Relaxed structures from a DFT study of P substituting for Co at the coincidence interface of B20 CoSi(001) with Ti-terminated TiN(111)

They can include metastable forms and reference structures, such as a clean host or a free molecule. Learned potentials proposed many of the starting structures, and made any amorphous part.

A periodic cell (Co71N45PSi72Ti60), relaxed in r2SCAN with the first 54 atoms held:
249
Lattice="8.7644 0 0 -4.3822 13.1466 0 -0.7296 0.1152 23.0593" pbc="T T T"
N 1.45 0.997 18.618
N 7.294 0.954 18.637
N 2.917 3.534 18.581
N 0.014 3.611 18.566
N 5.823 3.569 18.634
N -1.472 6.168 18.585
N 1.44 6.208 18.599
N 4.365 6.162 18.616
N 4.38 0.949 18.683
N -2.945 8.817 18.679
N -0.006 8.824 18.674
N 2.901 8.774 18.662
N -1.475 11.44 18.699
N -4.361 11.509 18.673
N 1.457 11.472 18.734
Ti 2.895 5.268 19.647
Ti -1.435 2.768 19.661
Ti -1.472 7.897 19.737
Ti 2.973 10.552 19.706
Ti 0.004 0.122 19.779
Ti 2.877 0.099 19.753
Ti 4.371 2.693 19.843
Ti 1.453 2.789 19.82
Ti 5.835 5.296 19.815
Ti -0.015 5.352 19.8
Ti 4.337 7.865 19.83
Ti -2.953 10.542 19.849
Ti 1.444 7.903 19.906
Ti -0.01 10.596 19.942
Ti 1.472 13.241 19.915
Co -0.924 4.048 21.729
Co 3.558 4.154 21.725
Si 2.731 1.835 21.796
Si -1.687 6.347 21.818
Si 2.69 6.474 21.803
Si 6.923 1.785 21.872
Co -0.784 8.612 21.863
Co 3.519 8.699 21.856
Co -0.718 12.825 21.891
Co 3.406 12.785 21.879
Si -1.666 10.73 22
Si 2.469 10.727 22.034
Si 1.313 4.169 22.196
Si -3.056 12.839 22.184
Si 5.69 4.057 22.405
Si -3.041 8.518 22.393
Co 0.435 1.923 22.494
Co 0.453 6.366 22.608
Co 4.849 6.366 22.59
Si 1.326 8.508 22.609
Co 4.795 1.92 22.721
Co -3.926 10.729 22.677
Si 1.307 12.811 22.71
Co 0.402 10.696 22.89
Co -1.033 5.256 0.845
Co 3.331 5.263 0.803
Co 3.309 0.842 0.852
Co 7.761 0.882 0.941
Si -0.13 3.107 0.877
Si 4.188 3.129 0.886
Si -0.159 7.498 0.946
Si 4.247 7.519 0.93
Co -1.062 9.616 0.972
Co 3.351 9.652 1.012
Si -0.194 11.89 1.048
Si 4.254 11.873 1.019
Si 1.209 0.923 1.691
Si 1.212 5.291 1.67
Si 5.586 5.299 1.665
Si 5.574 0.931 1.774
Co 2.078 3.054 1.759
Co 6.479 3.064 1.777
Co -2.302 7.442 1.803
Co 2.092 7.438 1.809
Si -3.177 9.689 1.767
Si 1.204 9.672 1.86
Co -2.308 11.832 1.866
Co 2.091 11.837 1.9
Co -0.113 3.989 3.036
Co 4.261 3.991 3.027
Si 3.378 1.754 3.112
Si 7.783 1.762 3.134
Si -0.988 6.115 3.099
Si 3.399 6.12 3.091
Co -0.128 8.348 3.109
Co 4.27 8.364 3.099
Co -0.125 12.77 3.133
Co 4.278 12.774 3.127
Si -0.996 10.511 3.184
Si 3.409 10.524 3.198
Si 2.019 3.941 3.899
Si 6.406 3.944 3.901
Co 1.156 1.802 3.994
Co 5.527 1.799 3.987
Co 1.148 6.176 3.968
Co 5.531 6.174 3.961
Si -2.353 8.32 3.953
Si 2.03 8.317 3.96
Co -3.224 10.569 4.039
Co 1.147 10.568 4.047
Si -2.365 12.712 3.982
Si 2.025 12.713 3.997
Co -1.043 5.259 5.246
Co 3.337 5.258 5.232
Co 3.334 0.884 5.281
Co 7.734 0.89 5.287
Si -0.172 3.121 5.299
Si 4.205 3.118 5.279
Si -0.171 7.497 5.327
Si 4.222 7.511 5.302
Co -1.042 9.651 5.312
Co 3.341 9.655 5.307
Si -0.173 11.886 5.371
Si 4.224 11.897 5.374
Si 5.589 0.918 6.132
Co 6.46 3.05 6.131
Si 1.184 5.316 6.104
Si 5.589 5.31 6.089
Si 1.192 0.934 6.163
Co 2.065 3.064 6.154
Co -2.309 7.458 6.177
Co 2.063 7.476 6.167
Si -3.163 9.716 6.173
Si 1.201 9.71 6.18
Co 2.08 11.843 6.23
Co -2.303 11.844 6.251
Co -0.139 3.99 7.427
Co 4.284 3.986 7.406
Si 3.392 6.155 7.411
Co 4.271 8.411 7.433
Si 3.383 1.746 7.505
Si -1.014 6.134 7.546
Co -0.121 8.378 7.467
Co -4.481 12.783 7.512
Co -0.09 12.766 7.494
Si 7.778 1.77 7.616
Si -0.981 10.53 7.607
Si 3.408 10.559 7.586
Si 1.971 3.918 8.245
Si 6.422 3.942 8.224
Co 5.567 1.785 8.328
Co 1.106 6.213 8.323
Co 5.527 6.165 8.312
Si -2.321 8.327 8.325
Si 2.008 8.339 8.32
Co 1.136 1.824 8.442
Co 1.162 10.577 8.426
Si -2.362 12.713 8.397
Si 2.077 12.722 8.385
Co -3.231 10.587 8.46
Co 3.248 5.258 9.435
Co 3.397 0.88 9.638
Si 4.292 3.181 9.64
Si 4.204 7.621 9.575
Co -1.096 5.121 9.719
Co -0.985 9.591 9.744
Co 3.345 9.648 9.71
Co 7.787 0.858 9.844
Si -0.128 11.875 9.941
Si -0.132 7.415 9.965
Si 4.264 11.78 10.134
Si -0.083 3.045 10.251
Si 5.541 0.926 10.435
Si 1.215 5.208 10.374
Co -2.345 7.346 10.448
Co 2.249 3.109 10.467
Co 2.142 7.344 10.455
Si -3.154 9.525 10.537
Si 1.228 9.59 10.529
Si 1.332 0.938 10.559
Si 4.988 5.686 10.578
Co -2.259 11.791 10.619
Co 2.031 11.871 10.596
P 6.245 3.786 10.825
Ti 2.905 5.328 12.433
Ti 4.387 7.977 12.418
Ti 2.9 0.082 12.539
Ti 4.416 2.657 12.452
Ti -0.043 5.354 12.547
Ti -1.493 8.054 12.531
Ti -0.007 10.629 12.536
Ti -4.4 13.143 12.514
Ti 7.289 2.628 12.584
Ti 1.407 2.676 12.597
Ti 1.445 8.018 12.617
Ti 2.913 10.572 12.555
Ti 5.888 5.344 12.721
Ti -2.945 10.658 12.718
Ti 1.485 13.162 12.687
N -0.003 1.776 13.743
N 2.914 1.828 13.684
N 5.821 1.813 13.749
N 4.369 4.444 13.669
N 1.441 4.469 13.675
N -0.022 7.102 13.689
N 2.918 7.094 13.673
N 5.831 7.156 13.715
N 4.363 9.708 13.748
N -1.473 9.754 13.734
N -0.016 12.352 13.726
N -1.44 4.401 13.752
N 1.456 9.754 13.766
N 2.929 12.31 13.778
N -2.928 12.393 13.77
Ti 1.455 0.939 14.943
Ti 7.305 0.94 14.945
Ti 4.367 0.953 14.941
Ti -0.022 3.594 14.937
Ti 2.923 3.584 14.861
Ti 5.828 3.558 14.931
Ti -1.458 6.225 14.921
Ti 1.459 6.203 14.874
Ti 4.351 6.219 14.891
Ti -2.936 8.846 14.944
Ti -0.019 8.847 14.935
Ti 2.921 8.834 14.93
Ti 1.438 11.45 14.962
Ti -1.443 11.475 14.961
Ti 4.36 11.488 14.991
N 2.914 5.334 16.132
N 1.468 2.71 16.159
N 4.369 2.697 16.157
N 7.288 2.695 16.167
N -0.004 5.346 16.155
N 5.827 5.338 16.155
N -1.474 7.967 16.184
N 1.446 7.968 16.182
N 4.369 7.96 16.175
N -2.926 10.588 16.219
N -0.01 10.584 16.225
N 2.908 10.575 16.21
N -4.389 13.219 16.203
N -1.459 13.213 16.201
N 1.442 13.207 16.213
Ti 0.007 1.822 17.402
Ti 2.918 1.83 17.421
Ti 5.825 1.81 17.426
Ti 1.445 4.447 17.364
Ti 4.389 4.443 17.404
Ti -1.481 4.47 17.409
Ti -0.001 7.085 17.419
Ti 2.904 7.092 17.418
Ti 5.817 7.075 17.424
Ti -2.932 12.322 17.434
Ti -1.466 9.723 17.483
Ti 1.438 9.718 17.483
Ti 4.372 9.706 17.465
Ti 0.003 12.327 17.508
Ti 2.907 12.353 17.472

A periodic cell (Co71N45PSi72Ti60), relaxed in r2SCAN with the first 54 atoms held:
249
Lattice="8.7644 0 0 -4.3822 13.1466 0 -0.7296 0.1152 23.0593" pbc="T T T"
N 1.45 0.997 18.618
N 7.294 0.954 18.637
N 2.917 3.534 18.581
N 0.014 3.611 18.566
N 5.823 3.569 18.634
N -1.472 6.168 18.585
N 1.44 6.208 18.599
N 4.365 6.162 18.616
N 4.38 0.949 18.683
N -2.945 8.817 18.679
N -0.006 8.824 18.674
N 2.901 8.774 18.662
N -1.475 11.44 18.699
N -4.361 11.509 18.673
N 1.457 11.472 18.734
Ti 2.895 5.268 19.647
Ti -1.435 2.768 19.661
Ti -1.472 7.897 19.737
Ti 2.973 10.552 19.706
Ti 0.004 0.122 19.779
Ti 2.877 0.099 19.753
Ti 4.371 2.693 19.843
Ti 1.453 2.789 19.82
Ti 5.835 5.296 19.815
Ti -0.015 5.352 19.8
Ti 4.337 7.865 19.83
Ti -2.953 10.542 19.849
Ti 1.444 7.903 19.906
Ti -0.01 10.596 19.942
Ti 1.472 13.241 19.915
Co -0.924 4.048 21.729
Co 3.558 4.154 21.725
Si 2.731 1.835 21.796
Si -1.687 6.347 21.818
Si 2.69 6.474 21.803
Si 6.923 1.785 21.872
Co -0.784 8.612 21.863
Co 3.519 8.699 21.856
Co -0.718 12.825 21.891
Co 3.406 12.785 21.879
Si -1.666 10.73 22
Si 2.469 10.727 22.034
Si 1.313 4.169 22.196
Si -3.056 12.839 22.184
Si 5.69 4.057 22.405
Si -3.041 8.518 22.393
Co 0.435 1.923 22.494
Co 0.453 6.366 22.608
Co 4.849 6.366 22.59
Si 1.326 8.508 22.609
Co 4.795 1.92 22.721
Co -3.926 10.729 22.677
Si 1.307 12.811 22.71
Co 0.402 10.696 22.89
Co -1.022 5.26 0.845
Co 3.342 5.267 0.804
Co 3.32 0.844 0.856
Co 7.771 0.882 0.943
Si -0.12 3.111 0.877
Si 4.199 3.133 0.888
Si -0.147 7.506 0.948
Si 4.259 7.525 0.931
Co -1.051 9.621 0.976
Co 3.362 9.657 1.014
Si 4.265 11.877 1.022
Si -0.183 11.895 1.053
Si 1.222 0.927 1.693
Si 1.225 5.298 1.67
Si 5.6 5.306 1.665
Si 5.587 0.936 1.778
Co 2.091 3.058 1.762
Co 6.492 3.067 1.78
Co 2.106 7.448 1.812
Co -2.289 7.451 1.806
Si -3.164 9.698 1.769
Si 1.22 9.682 1.864
Co -2.295 11.838 1.872
Co 2.104 11.842 1.907
Co -0.093 3.994 3.036
Co 4.283 3.998 3.028
Si 3.399 1.76 3.116
Si 7.802 1.766 3.136
Si -0.966 6.126 3.093
Si 3.423 6.132 3.087
Co -0.105 8.362 3.115
Co 4.291 8.375 3.105
Co -0.105 12.775 3.143
Co 4.297 12.778 3.135
Si -0.973 10.522 3.191
Si 3.431 10.532 3.207
Si 2.043 3.953 3.895
Si 6.431 3.953 3.902
Co 1.18 1.807 3.993
Co 5.551 1.807 3.997
Co 1.173 6.191 3.962
Co 5.554 6.189 3.958
Si -2.328 8.335 3.956
Si 2.061 8.332 3.968
Co -3.199 10.577 4.045
Si -2.342 12.722 3.988
Si 2.048 12.723 4.009
Co 1.176 10.578 4.061
Co -1.01 5.278 5.237
Co 3.367 5.278 5.223
Co 3.366 0.893 5.297
Co 7.765 0.898 5.297
Si -0.145 3.136 5.292
Si 4.236 3.136 5.277
Si -0.134 7.518 5.326
Si 4.259 7.527 5.32
Co -1.009 9.667 5.328
Co 3.386 9.67 5.332
Si -0.136 11.902 5.382
Si 4.25 11.902 5.388
Co 2.094 3.082 6.145
Si 1.224 5.333 6.088
Si 5.627 5.322 6.075
Si 5.622 0.939 6.156
Si 1.212 0.955 6.157
Co 6.496 3.069 6.153
Co -2.274 7.484 6.179
Co 2.1 7.493 6.174
Si -3.134 9.723 6.185
Si 1.251 9.725 6.193
Co -2.28 11.843 6.262
Co 2.116 11.861 6.261
Co -0.083 4.013 7.406
Co 4.313 4.015 7.38
Si 3.426 6.168 7.417
Si 3.433 1.807 7.498
Si -0.95 6.151 7.505
Co -0.07 8.395 7.477
Co 4.345 8.423 7.485
Co -4.445 12.775 7.534
Co -0.075 12.785 7.528
Si 7.821 1.777 7.591
Si -0.93 10.537 7.584
Si 3.479 10.566 7.64
Si 2.024 3.967 8.239
Si 6.478 3.974 8.259
Co 1.165 6.232 8.307
Co 5.574 6.19 8.264
Si 2.078 8.347 8.336
Si -2.323 12.831 8.312
Co 5.606 1.826 8.35
Co 1.154 1.869 8.432
Si -2.279 8.306 8.351
Co 1.217 10.577 8.432
Si 2.125 12.748 8.412
Co -3.145 10.727 8.703
Co 3.35 5.27 9.46
Co 3.359 0.949 9.634
Co -0.968 5.229 9.65
Si 4.261 3.173 9.654
Si 4.253 7.417 9.708
Co -0.964 9.595 9.722
Co 3.428 9.589 9.745
Si -0.004 12.028 9.797
Co 7.78 0.882 9.871
Si -0.084 7.418 9.971
Si -0.115 3.147 10.205
Si 5.42 5.237 10.316
Si 4.187 11.784 10.265
Si 1.279 5.256 10.355
Si 5.517 1.08 10.508
Co 2.224 3.172 10.469
Co 6.364 3.207 10.47
Co -2.287 7.231 10.488
Co 2.166 7.361 10.479
Si 1.278 9.601 10.528
Si 1.273 1.091 10.585
Si -3.201 9.287 10.606
Co 1.991 11.914 10.642
P -1.981 11.303 10.682
Ti 4.374 2.659 12.446
Ti 2.905 5.318 12.424
Ti -0.048 5.351 12.503
Ti 4.337 7.991 12.482
Ti -0.032 10.615 12.529
Ti -1.507 13.183 12.467
Ti 7.298 2.635 12.577
Ti 1.419 2.682 12.636
Ti -1.508 8.031 12.554
Ti 1.426 8.021 12.619
Ti 2.894 10.57 12.566
Ti -4.443 13.187 12.556
Ti 5.886 5.354 12.662
Ti -2.975 10.636 12.722
Ti 1.462 13.151 12.703
N 4.374 4.44 13.627
N 2.913 1.809 13.667
N 5.819 1.814 13.731
N -1.453 4.401 13.691
N 1.439 4.481 13.667
N -0.035 7.09 13.686
N 2.896 7.084 13.683
N 5.816 7.135 13.708
N -0.035 12.335 13.727
N -2.943 12.386 13.745
N -0.018 1.793 13.755
N -1.487 9.743 13.755
N 1.433 9.748 13.779
N 4.337 9.695 13.759
N 2.913 12.297 13.792
Ti 1.457 0.938 14.927
Ti 4.345 0.95 14.927
Ti -0.03 3.586 14.927
Ti 2.933 3.59 14.865
Ti 5.818 3.55 14.89
Ti -1.477 6.2 14.911
Ti 1.448 6.197 14.867
Ti 4.35 6.196 14.878
Ti -0.037 8.839 14.941
Ti 2.907 8.821 14.946
Ti 7.303 0.932 14.961
Ti -2.948 8.831 14.951
Ti 1.43 11.444 14.967
Ti -1.456 11.474 14.969
Ti 4.355 11.472 14.986
N 4.367 2.694 16.149
N -0.013 5.341 16.149
N 2.909 5.327 16.128
N 5.821 5.33 16.147
N 1.461 2.704 16.156
N 7.284 2.7 16.163
N -1.482 7.958 16.186
N 1.436 7.963 16.185
N 4.361 7.951 16.176
N -2.933 10.583 16.219
N -0.02 10.581 16.227
N 2.901 10.574 16.213
N -4.391 13.216 16.202
N -1.463 13.207 16.198
N 1.435 13.207 16.213
Ti 0.006 1.824 17.408
Ti 2.913 1.827 17.414
Ti 5.823 1.812 17.421
Ti 1.44 4.444 17.358
Ti 4.39 4.44 17.401
Ti -1.485 4.468 17.405
Ti -0.005 7.079 17.418
Ti 2.902 7.086 17.417
Ti 5.814 7.075 17.426
Ti -2.936 12.326 17.428
Ti -1.469 9.722 17.487
Ti 1.431 9.717 17.485
Ti 4.37 9.707 17.466
Ti 0.003 12.329 17.504
Ti 2.903 12.353 17.477

A periodic cell (Co71N45PSi72Ti60), relaxed in r2SCAN with the first 54 atoms held:
249
Lattice="8.7644 0 0 -4.3822 13.1466 0 -0.7296 0.1152 23.0593" pbc="T T T"
N 1.45 0.997 18.618
N 7.294 0.954 18.637
N 2.917 3.534 18.581
N 0.014 3.611 18.566
N 5.823 3.569 18.634
N -1.472 6.168 18.585
N 1.44 6.208 18.599
N 4.365 6.162 18.616
N 4.38 0.949 18.683
N -2.945 8.817 18.679
N -0.006 8.824 18.674
N 2.901 8.774 18.662
N -1.475 11.44 18.699
N -4.361 11.509 18.673
N 1.457 11.472 18.734
Ti 2.895 5.268 19.647
Ti -1.435 2.768 19.661
Ti -1.472 7.897 19.737
Ti 2.973 10.552 19.706
Ti 0.004 0.122 19.779
Ti 2.877 0.099 19.753
Ti 4.371 2.693 19.843
Ti 1.453 2.789 19.82
Ti 5.835 5.296 19.815
Ti -0.015 5.352 19.8
Ti 4.337 7.865 19.83
Ti -2.953 10.542 19.849
Ti 1.444 7.903 19.906
Ti -0.01 10.596 19.942
Ti 1.472 13.241 19.915
Co -0.924 4.048 21.729
Co 3.558 4.154 21.725
Si 2.731 1.835 21.796
Si -1.687 6.347 21.818
Si 2.69 6.474 21.803
Si 6.923 1.785 21.872
Co -0.784 8.612 21.863
Co 3.519 8.699 21.856
Co -0.718 12.825 21.891
Co 3.406 12.785 21.879
Si -1.666 10.73 22
Si 2.469 10.727 22.034
Si 1.313 4.169 22.196
Si -3.056 12.839 22.184
Si 5.69 4.057 22.405
Si -3.041 8.518 22.393
Co 0.435 1.923 22.494
Co 0.453 6.366 22.608
Co 4.849 6.366 22.59
Si 1.326 8.508 22.609
Co 4.795 1.92 22.721
Co -3.926 10.729 22.677
Si 1.307 12.811 22.71
Co 0.402 10.696 22.89
Co -1.025 5.251 0.845
Co 3.339 5.258 0.804
Co 3.315 0.838 0.855
Co 7.768 0.877 0.943
Si -0.123 3.103 0.879
Si 4.195 3.125 0.891
Si -0.153 7.495 0.947
Si 4.255 7.515 0.932
Co -1.055 9.611 0.974
Co 3.358 9.648 1.014
Si 4.26 11.869 1.021
Si -0.189 11.886 1.052
Si 1.217 0.915 1.694
Si 1.221 5.283 1.669
Si 5.595 5.292 1.667
Si 5.581 0.925 1.778
Co 2.087 3.045 1.765
Co 6.489 3.056 1.782
Co -2.293 7.434 1.808
Co 2.101 7.431 1.81
Si -3.171 9.682 1.769
Si 1.212 9.665 1.859
Co -2.301 11.823 1.872
Co 2.1 11.829 1.903
Co -0.098 3.978 3.042
Co 4.277 3.982 3.036
Si 3.391 1.744 3.118
Si 7.796 1.751 3.139
Si -0.972 6.104 3.1
Si 3.415 6.109 3.092
Co -0.113 8.338 3.114
Co 4.282 8.352 3.107
Co -0.114 12.759 3.14
Co 4.288 12.76 3.134
Si -0.986 10.501 3.188
Si 3.421 10.512 3.204
Si 2.035 3.927 3.902
Si 6.426 3.929 3.911
Co 1.171 1.786 4
Co 5.543 1.789 3.997
Co 1.168 6.161 3.967
Co 5.551 6.157 3.966
Si -2.339 8.306 3.957
Si 2.047 8.302 3.961
Co -3.212 10.55 4.049
Co 1.161 10.556 4.048
Si -2.353 12.697 3.989
Si 2.036 12.703 4.003
Co 3.356 5.246 5.239
Co 3.351 0.871 5.291
Co 7.75 0.873 5.293
Si -0.149 3.105 5.308
Si 4.227 3.105 5.288
Co -1.006 5.247 5.252
Si -0.152 7.481 5.323
Si 4.247 7.487 5.309
Co -1.026 9.634 5.318
Co 3.356 9.628 5.32
Si -0.16 11.874 5.378
Si 4.236 11.875 5.379
Si 5.603 0.908 6.149
Si 1.21 5.295 6.105
Si 5.625 5.283 6.087
Si 1.208 0.909 6.165
Co 6.489 3.043 6.162
Co 2.085 3.051 6.159
Co -2.278 7.439 6.179
Co 2.079 7.427 6.178
Si -3.148 9.685 6.187
Si 1.205 9.705 6.162
Co 2.096 11.827 6.239
Co -2.294 11.813 6.256
Co -0.075 3.992 7.444
Co 4.288 3.979 7.4
Si 3.421 6.121 7.431
Si 3.397 1.725 7.512
Si -0.929 6.131 7.548
Co -0.082 8.355 7.464
Co 4.297 8.362 7.456
Co -0.079 12.739 7.507
Co 4.289 12.747 7.519
Si 7.801 1.734 7.581
Si -0.966 10.503 7.624
Si 3.44 10.536 7.603
Si 2.057 8.408 8.214
Co 5.585 1.782 8.339
Si 2.035 3.908 8.252
Si 6.469 3.935 8.271
Co 5.588 6.128 8.266
Si -2.262 8.291 8.336
Co 1.139 1.794 8.415
Co 1.195 10.562 8.423
Si -2.369 12.662 8.399
Si 2.075 12.712 8.398
Co 1.161 6.314 8.528
Co -3.225 10.528 8.494
Co 3.267 5.278 9.527
Co 3.352 0.836 9.624
Si 4.237 3.104 9.631
Si 4.432 7.504 9.598
Co -0.988 5.181 9.704
Co 7.76 0.836 9.834
Co -0.947 9.517 9.78
Co 3.342 9.49 9.751
Si -0.133 11.871 9.935
Si -0.167 2.999 10.079
Si -0.148 7.355 10.226
Si 4.256 11.734 10.169
Si 5.379 5.201 10.331
Co 2.224 3.022 10.439
Si 1.17 4.965 10.437
Si 5.478 1 10.481
Co 6.319 3.145 10.472
P 2.382 7.149 10.458
Co -2.355 7.228 10.508
Si 1.283 0.906 10.552
Si -3.109 9.472 10.573
Si 1.232 9.779 10.554
Co -2.26 11.754 10.623
Co 2.023 11.935 10.635
Ti 4.381 2.689 12.436
Ti 2.874 5.353 12.411
Ti 2.903 0.086 12.524
Ti 1.424 7.997 12.536
Ti 4.377 8.034 12.461
Ti -1.485 8.052 12.549
Ti -4.406 13.138 12.53
Ti 1.401 2.691 12.594
Ti 7.302 2.664 12.577
Ti -0.044 5.429 12.566
Ti -0.025 10.639 12.562
Ti 2.906 10.568 12.573
Ti 5.882 5.377 12.661
Ti -2.95 10.662 12.728
Ti 1.48 13.171 12.705
N 4.369 4.458 13.62
N -0.022 1.787 13.733
N 2.91 1.841 13.666
N 5.828 1.831 13.722
N -1.452 4.419 13.684
N 1.437 4.49 13.675
N -0.022 7.125 13.734
N 2.91 7.107 13.687
N 5.818 7.155 13.708
N -0.023 12.364 13.73
N 1.443 9.744 13.762
N 4.353 9.713 13.76
N -1.485 9.759 13.751
N 2.923 12.312 13.792
N -2.931 12.399 13.774
Ti 1.45 0.959 14.928
Ti 4.357 0.966 14.942
Ti -0.025 3.598 14.928
Ti 2.928 3.599 14.853
Ti 5.825 3.563 14.891
Ti -1.483 6.213 14.918
Ti 1.458 6.211 14.876
Ti 4.35 6.208 14.87
Ti 2.901 8.835 14.928
Ti -0.025 8.852 14.933
Ti 7.305 0.945 14.954
Ti -2.94 8.838 14.95
Ti -1.448 11.485 14.967
Ti 1.432 11.463 14.971
Ti 4.354 11.481 14.995
N 4.367 2.707 16.149
N 2.913 5.338 16.129
N 5.82 5.342 16.146
N -0.011 5.351 16.149
N 1.462 2.716 16.153
N 7.286 2.706 16.159
N -1.478 7.967 16.189
N 1.442 7.968 16.183
N 4.363 7.96 16.174
N -2.929 10.591 16.225
N -0.014 10.586 16.227
N 2.905 10.576 16.213
N -4.39 13.224 16.203
N -1.46 13.219 16.2
N 1.439 13.214 16.213
Ti 0.006 1.827 17.404
Ti 2.914 1.832 17.416
Ti 5.822 1.816 17.42
Ti 1.442 4.444 17.359
Ti 4.39 4.443 17.397
Ti -1.483 4.471 17.404
Ti -0.004 7.087 17.419
Ti 2.905 7.092 17.417
Ti 5.815 7.08 17.431
Ti -2.934 12.33 17.433
Ti -1.469 9.727 17.488
Ti 1.436 9.719 17.482
Ti 4.372 9.71 17.47
Ti 0.004 12.331 17.507
Ti 2.905 12.356 17.472
